Relaxed structures: Fm-3m Pb(100) on I-42d AgAlSe2(101)

9 cells of Pb(100) on 3 of AgAlSe2(101), with [01-2] along [1-3-1]; the film is strained by +3.7% and −3.2% in the plane and −0.2% along its normal. The learned potential PET-MAD placed the film on the substrate, for up to three pairs of terminations. DFT then relaxed up to 6 Å on each side of the interface, with the rest of the substrate held and the rest of the film rigid, and the same atoms of each slab alone.

The interface (Ag24Al24Pb45Se48), relaxed in r2SCAN+rVV10:
141
Lattice="8.9642 6.2045 0 -8.9642 6.2045 0 0 0 44.8" pbc="T T F"
Se -7.383 6.733 6.665
Se -1.407 6.733 6.665
Se 4.569 6.733 6.665
Se -4.319 4.367 7.489
Se 1.657 4.367 7.489
Se -1.331 10.572 7.489
Al 2.615 2.254 7.773
Al -0.373 8.458 7.773
Al 5.603 8.458 7.773
Al -2.96 6.144 8.325
Al 3.016 6.144 8.325
Al 0.028 12.348 8.325
Se -1.349 1.885 8.912
Se -4.338 8.09 8.912
Se 1.639 8.09 8.912
Ag 0.173 3.979 9.617
Ag -2.815 10.183 9.617
Ag 3.161 10.183 9.617
Se -7.697 5.691 10.344
Se -1.721 5.691 10.344
Se 4.255 5.691 10.344
Ag -5.964 7.609 10.931
Ag 0.012 7.609 10.931
Ag 5.988 7.609 10.931
Se -4.482 3.408 11.835
Se 1.494 3.408 11.835
Se -1.494 9.613 11.835
Al -2.988 5.214 12.298
Al 2.988 5.214 12.298
Al 0 11.418 12.298
Se -1.276 0.92 12.953
Se -4.264 7.125 12.953
Se 1.712 7.125 12.953
Al 0 2.831 13.608
Al -2.988 9.036 13.608
Al 2.988 9.036 13.608
Se -1.494 4.637 14.071
Se 4.482 4.637 14.071
Se 1.494 10.842 14.071
Ag -5.976 6.653 14.917
Ag 0 6.653 14.917
Ag 5.976 6.653 14.917
Se 1.276 2.359 15.572
Se -1.712 8.564 15.572
Se 4.264 8.564 15.572
Ag -2.988 4.27 16.226
Ag 2.988 4.27 16.226
Ag 0 10.475 16.226
Se -4.482 6.286 17.072
Se 1.494 6.286 17.072
Se 7.47 6.286 17.072
Al 0 1.887 17.536
Al -2.988 8.092 17.536
Al 2.988 8.092 17.536
Se -1.276 3.798 18.19
Se 4.7 3.798 18.19
Se 1.712 10.003 18.19
Al -5.976 5.709 18.845
Al 0 5.709 18.845
Al 5.976 5.709 18.845
Se 1.494 1.311 19.309
Se -1.494 7.515 19.309
Se 4.482 7.515 19.309
Ag -2.988 3.326 20.154
Ag 2.988 3.326 20.154
Ag 0 9.531 20.154
Se -4.7 5.237 20.809
Se 1.276 5.237 20.809
Se 7.252 5.237 20.809
Ag 0.013 0.919 21.454
Ag -2.872 7.029 21.51
Ag 3.05 7.098 21.501
Se -4.384 9.106 22.184
Se 1.52 9.135 22.243
Se -1.491 2.927 22.282
Al -5.919 4.702 22.806
Al 0.019 4.71 22.777
Al 6.012 4.728 22.787
Se -7.278 6.591 23.411
Se 4.693 6.606 23.499
Se -1.304 6.556 23.562
Al 3.074 2.284 23.917
Al 0.046 8.498 24.015
Al -2.954 2.338 24.087
Se 1.691 4.192 24.431
Se -4.427 4.18 24.633
Se -1.482 10.296 24.595
Ag 0.256 12.2 25.605
Ag 3.463 6.02 25.844
Se 1.465 7.96 25.821
Ag -2.527 6.097 25.94
Se -4.694 7.891 25.855
Se -1.648 1.685 25.957
Ag 5.399 4.039 26.452
Ag 2.328 10.507 26.472
Ag 0.455 3.281 26.554
Pb -0.001 6.159 27.642
Pb -6.85 7.093 27.728
Pb 5.604 6.463 28.047
Pb 2.897 4.164 28.17
Pb -0.247 10.736 28.234
Pb -4.15 5.095 28.301
Pb -2.442 8.163 28.37
Pb 2.912 8.41 28.563
Pb -1.39 3.126 28.78
Pb -4.933 7.646 30.522
Pb 0.228 8.217 30.456
Pb -0.692 0.539 30.613
Pb -6.854 4.848 30.708
Pb 6.032 4.224 30.841
Pb -1.961 5.717 30.835
Pb 3.219 6.08 30.79
Pb -3.861 2.821 30.958
Pb 1.052 3.499 30.973
Pb -1.385 3.156 33.247
Pb 3.595 3.845 33.247
Pb -4.373 5.224 33.247
Pb 0.608 5.914 33.247
Pb 5.588 6.603 33.247
Pb -7.361 7.292 33.247
Pb -2.381 7.982 33.247
Pb 2.599 8.671 33.247
Pb -0.389 10.739 33.247
Pb -0.887 0.745 35.801
Pb -3.875 2.813 35.801
Pb 1.105 3.502 35.801
Pb -6.863 4.881 35.801
Pb -1.883 5.57 35.801
Pb 3.097 6.26 35.801
Pb -4.871 7.638 35.801
Pb 0.109 8.328 35.801
Pb -2.879 10.396 35.801
Pb -1.382 3.154 38.165
Pb 3.598 3.844 38.165
Pb -4.37 5.223 38.165
Pb 0.61 5.912 38.165
Pb 5.59 6.601 38.165
Pb -7.358 7.291 38.165
Pb -2.378 7.98 38.165
Pb 2.602 8.669 38.165
Pb -0.386 10.738 38.165

The strained slab of Fm-3m Pb(100) alone (Pb45), relaxed in r2SCAN+rVV10:
45
Lattice="8.9642 6.2045 0 -8.9642 6.2045 0 0 0 23.04" pbc="T T F"
Pb -1.371 3.113 6.573
Pb 3.613 3.799 6.572
Pb -4.361 5.181 6.573
Pb 0.623 5.868 6.573
Pb 5.601 6.559 6.573
Pb -7.349 7.25 6.573
Pb -2.367 7.936 6.573
Pb 2.615 8.626 6.573
Pb -0.376 10.696 6.574
Pb -0.875 0.702 8.886
Pb -3.863 2.77 8.886
Pb 1.119 3.457 8.887
Pb -6.852 4.837 8.886
Pb -1.869 5.525 8.887
Pb 3.112 6.213 8.886
Pb -4.858 7.593 8.887
Pb 0.124 8.282 8.886
Pb -2.864 10.35 8.887
Pb -1.371 3.111 11.512
Pb 3.609 3.8 11.512
Pb -4.359 5.179 11.512
Pb 0.621 5.868 11.512
Pb 5.601 6.558 11.512
Pb -7.348 7.247 11.512
Pb -2.367 7.936 11.512
Pb 2.613 8.626 11.512
Pb -0.375 10.694 11.512
Pb -0.873 0.699 14.067
Pb -3.861 2.768 14.067
Pb 1.119 3.457 14.067
Pb -6.849 4.836 14.067
Pb -1.869 5.525 14.067
Pb 3.111 6.214 14.067
Pb -4.857 7.593 14.067
Pb 0.123 8.283 14.067
Pb -2.865 10.351 14.067
Pb -1.369 3.109 16.43
Pb 3.611 3.799 16.43
Pb -4.357 5.177 16.43
Pb 0.623 5.867 16.43
Pb 5.603 6.556 16.43
Pb -7.345 7.245 16.43
Pb -2.365 7.935 16.43
Pb 2.615 8.624 16.43
Pb -0.373 10.692 16.43

The interface (Ag24Al24Pb45Se48), relaxed in r2SCAN+rVV10:
141
Lattice="8.9642 6.2045 0 -8.9642 6.2045 0 0 0 46.08" pbc="T T F"
Se -2.108 2.917 7.132
Se 3.868 2.917 7.132
Se 0.88 9.122 7.132
Ag -0.241 1.438 7.728
Ag -3.229 7.642 7.728
Ag 2.747 7.642 7.728
Ag -0.334 4.197 8.505
Ag 5.642 4.197 8.505
Ag 2.654 10.402 8.505
Se -7.333 6.631 8.992
Se -1.357 6.631 8.992
Se 4.619 6.631 8.992
Al -2.907 2.38 9.276
Al 3.069 2.38 9.276
Al 0.081 8.584 9.276
Se -4.24 4.245 10.055
Se 1.736 4.245 10.055
Se -1.252 10.45 10.055
Al -2.987 6.187 10.7
Al 2.989 6.187 10.7
Al 0.001 12.392 10.7
Se -1.502 1.778 11.155
Se -4.49 7.982 11.155
Se 1.486 7.982 11.155
Ag 0 3.775 12
Ag -2.988 9.979 12
Ag 2.988 9.979 12
Se -7.688 5.686 12.655
Se -1.712 5.686 12.655
Se 4.264 5.686 12.655
Ag -5.976 7.597 13.31
Ag 0 7.597 13.31
Ag 5.976 7.597 13.31
Se -4.482 3.408 14.155
Se 1.494 3.408 14.155
Se -1.494 9.613 14.155
Al -2.988 5.214 14.619
Al 2.988 5.214 14.619
Al 0 11.418 14.619
Se -1.276 0.92 15.274
Se -4.264 7.125 15.274
Se 1.712 7.125 15.274
Al 0 2.831 15.928
Al -2.988 9.036 15.928
Al 2.988 9.036 15.928
Se -1.494 4.637 16.392
Se 4.482 4.637 16.392
Se 1.494 10.842 16.392
Ag -5.976 6.653 17.238
Ag 0 6.653 17.238
Ag 5.976 6.653 17.238
Se 1.276 2.359 17.892
Se -1.712 8.564 17.892
Se 4.264 8.564 17.892
Ag -2.988 4.27 18.547
Ag 2.988 4.27 18.547
Ag 0 10.475 18.547
Se -4.482 6.286 19.393
Se 1.494 6.286 19.393
Se 7.47 6.286 19.393
Al 0 1.887 19.856
Al -2.988 8.092 19.856
Al 2.988 8.092 19.856
Se -1.276 3.798 20.511
Se 4.7 3.798 20.511
Se 1.712 10.003 20.511
Al -5.976 5.709 21.166
Al 0 5.709 21.166
Al 5.976 5.709 21.166
Se 1.494 1.311 21.63
Se -1.494 7.515 21.63
Se 4.482 7.515 21.63
Ag -0.063 9.573 22.426
Ag -2.997 3.336 22.482
Ag 3.021 3.317 22.53
Se 1.273 5.234 23.112
Se -4.687 5.279 23.124
Se 7.252 5.283 23.119
Ag 0.066 0.942 23.821
Ag 3.085 7.061 23.834
Ag -2.781 7.02 23.879
Se 1.5 9.086 24.483
Se -1.474 2.948 24.624
Se -4.375 9.021 24.608
Al -6.052 4.737 24.999
Al 5.983 4.712 25.058
Al -0.003 4.781 25.087
Se -7.314 6.598 25.857
Se 4.698 6.561 25.855
Se -1.244 6.621 25.979
Al -2.946 2.306 26.413
Al 3.048 2.309 26.385
Al 0.183 8.559 26.425
Se 1.8 4.36 26.589
Se -1.29 10.481 26.693
Se -4.629 4.002 26.763
Pb 2.016 8.98 28.734
Pb -8.351 5.918 28.868
Pb -1.823 2.131 29.037
Pb 4.261 6.359 29.021
Pb -5.482 7.862 29.146
Pb -0.705 6.983 29.194
Pb -2.733 9.76 29.17
Pb 0.993 4.075 29.347
Pb -3.551 5.131 29.307
Pb 6.803 6.024 31.393
Pb -0.163 9.547 31.445
Pb 3.664 3.984 31.548
Pb -6.136 5.256 31.485
Pb 1.791 6.793 31.501
Pb 4.843 8.772 31.489
Pb 0.812 1.743 31.737
Pb -1.245 4.648 31.802
Pb -3.19 7.454 31.751
Pb -1.722 2.219 34.071
Pb 1.266 4.287 34.071
Pb -3.714 4.976 34.071
Pb 4.254 6.355 34.071
Pb -0.726 7.044 34.071
Pb -5.706 7.734 34.071
Pb 2.262 9.112 34.071
Pb -2.718 9.802 34.071
Pb 0.27 11.87 34.071
Pb 0.768 1.875 36.625
Pb 3.756 3.943 36.625
Pb -1.224 4.633 36.625
Pb -6.204 5.322 36.625
Pb 6.744 6.012 36.625
Pb 1.764 6.701 36.625
Pb -3.216 7.39 36.625
Pb 4.752 8.769 36.625
Pb -0.228 9.459 36.625
Pb -1.724 2.217 38.989
Pb 1.264 4.285 38.989
Pb -3.717 4.974 38.989
Pb 4.252 6.353 38.989
Pb -0.728 7.043 38.989
Pb -5.708 7.732 38.989
Pb 2.26 9.111 38.989
Pb -2.72 9.8 38.989
Pb 0.268 11.868 38.989
